Relaxed crystal structures

Cd2Cr3IrS8 (R-3m), relaxed in r2SCAN:
{"group": "R-3m", "cell": {"a": 7.237, "c": 17.888}, "sites": [["Ir", "3a", 0, 0, 0], ["Cr", "9d", 0.5, 0, 0.5], ["Cd", "6c", 0, 0, 0.3731], ["S", "6c", 0, 0, 0.2342], ["S", "18h", 0.1451, 0.8549, 0.0873]]}

Cd2Cr3IrS8 (P4332), relaxed in r2SCAN:
{"group": "P4_332", "cell": {"a": 10.266}, "sites": [["Ir", "4b", 0.625, 0.625, 0.625], ["Cr", "12d", 0.125, 0.3759, 0.8741], ["Cd", "8c", 0.0024, 0.0024, 0.0024], ["S", "8c", 0.3888, 0.3888, 0.3888], ["S", "24e", 0.1093, 0.1069, 0.3902]]}

Cd2Cr3IrSe8 (P4332), relaxed in r2SCAN:
{"group": "P4_332", "cell": {"a": 10.787}, "sites": [["Ir", "4b", 0.625, 0.625, 0.625], ["Cr", "12d", 0.125, 0.3759, 0.8741], ["Cd", "8c", 0.0026, 0.0026, 0.0026], ["Se", "8c", 0.388, 0.388, 0.388], ["Se", "24e", 0.1099, 0.107, 0.3896]]}

KCr3Ir2S8 (C2/m), relaxed in r2SCAN:
{"group": "C2/m", "cell": {"a": 17.863, "b": 3.532, "c": 8.508, "beta": 104.49}, "sites": [["K", "2a", 0, 0, 0], ["Cr", "2d", 0, 0.5, 0.5], ["Cr", "4i", 0.1554, 0, 0.47], ["Ir", "4i", 0.7963, 0, 0.176], ["S", "4i", 0.3237, 0, 0.0162], ["S", "4i", 0.074, 0, 0.6529], ["S", "4i", 0.2624, 0, 0.3441], ["S", "4i", 0.5851, 0, 0.3193]]}

KCr3Ir2S8 (C2/m), relaxed in r2SCAN:
{"group": "C2/m", "cell": {"a": 18.104, "b": 3.551, "c": 8.535, "beta": 105.67}, "sites": [["K", "2a", 0, 0, 0], ["Cr", "2d", 0, 0.5, 0.5], ["Ir", "4i", 0.1601, 0, 0.4822], ["Cr", "4i", 0.7969, 0, 0.1657], ["S", "4i", 0.328, 0, 0.0114], ["S", "4i", 0.0747, 0, 0.6504], ["S", "4i", 0.2624, 0, 0.3559], ["S", "4i", 0.5878, 0, 0.3328]]}

Cu2Cr3IrSe8 (P4332), relaxed in r2SCAN:
{"group": "P4_332", "cell": {"a": 10.36}, "sites": [["Ir", "4b", 0.625, 0.625, 0.625], ["Cr", "12d", 0.125, 0.3779, 0.8721], ["Cu", "8c", 0.0035, 0.0035, 0.0035], ["Se", "8c", 0.3794, 0.3794, 0.3794], ["Se", "24e", 0.1163, 0.116, 0.3819]]}

Cd2Cr3IrS8 (Pmma), relaxed in r2SCAN:
{"group": "Pmma", "cell": {"a": 7.309, "b": 7.223, "c": 10.246}, "sites": [["Ir", "2a", 0, 0, 0], ["Cr", "2d", 0, 0.5, 0.5], ["Cr", "4k", 0.25, 0.2501, 0.7498], ["Cd", "2e", 0.25, 0, 0.3701], ["Cd", "2f", 0.25, 0.5, 0.1245], ["S", "4i", 0.9687, 0, 0.232], ["S", "4j", 0.4696, 0.5, 0.736], ["S", "4k", 0.25, 0.2796, 0.5142], ["S", "4k", 0.25, 0.2126, 0.9852]]}

Cd2Cr3IrS8 (C2/m), relaxed in r2SCAN:
{"group": "C2/m", "cell": {"a": 11.93, "b": 7.101, "c": 7.624, "beta": 123.5}, "sites": [["Ir", "2a", 0, 0, 0], ["Cr", "2b", 0, 0.5, 0], ["Cr", "4e", 0.25, 0.25, 0], ["Cd", "4f", 0.25, 0.25, 0.5], ["S", "4i", 0.2378, 0, 0.2099], ["S", "4i", 0.7411, 0, 0.2083], ["S", "8j", 0.9941, 0.2474, 0.2073]]}
